Relaxed surfaces of SiO2 (I-42d)

Miller indices refer to the conventional cell with roughly a = 5.0 Å, c = 7.3 Å. A slab's termination, or an adsorbate's site, needn't be the most stable one. Unless it was free, the lattice is the bulk crystal's, which may come from another functional.

A (100) slab (40 O and 20 Si atoms), relaxed in r2SCAN with the first 20 atoms held:
60
Lattice="7.3143 0 0 0 9.8888 0 0 0 26.0811" pbc="T T F"
O 0.914 3.708 11.055
O 0.914 8.653 11.055
O 6.4 0.486 11.804
O 2.743 1.986 11.804
O 6.4 5.431 11.804
O 2.743 6.93 11.804
O 4.571 3.708 12.554
O 4.571 8.653 12.554
Si 5.486 0 13.041
Si 3.657 2.472 13.041
Si 5.486 4.944 13.041
Si 3.657 7.417 13.041
O 4.571 1.236 13.527
O 4.571 6.181 13.527
O 2.743 2.959 14.277
O 6.4 4.458 14.277
O 2.743 7.903 14.277
O 6.4 9.402 14.277
O 0.914 1.236 15.026
O 0.914 6.181 15.026
O 4.443 0.91 7.496
O 4.442 5.854 7.496
O 4.757 3.325 8.24
O 4.756 8.27 8.239
Si 3.96 2.006 8.662
Si 5.054 4.836 8.661
Si 3.96 6.95 8.661
Si 5.054 9.78 8.661
O 2.604 2.715 9.19
O 6.564 4.634 9.184
O 2.604 7.66 9.19
O 6.564 9.578 9.184
O 4.366 0.877 9.819
O 4.367 5.822 9.819
O 0.896 1.238 10.16
O 0.897 6.183 10.16
Si 0.005 0.007 10.574
Si 1.807 2.453 10.583
Si 0.005 4.951 10.574
Si 1.807 7.397 10.583
Si 1.807 2.491 15.498
Si 0.005 4.938 15.507
Si 1.807 7.436 15.498
Si 0.005 9.882 15.507
O 0.897 3.706 15.921
O 0.896 8.651 15.922
O 4.367 4.067 16.262
O 4.366 9.012 16.262
O 6.564 0.311 16.897
O 2.604 2.229 16.891
O 6.564 5.255 16.897
O 2.604 7.174 16.891
Si 5.054 0.109 17.42
Si 3.96 2.939 17.42
Si 5.054 5.053 17.42
Si 3.96 7.883 17.42
O 4.756 1.619 17.842
O 4.757 6.564 17.841
O 4.442 4.034 18.585
O 4.443 8.979 18.585
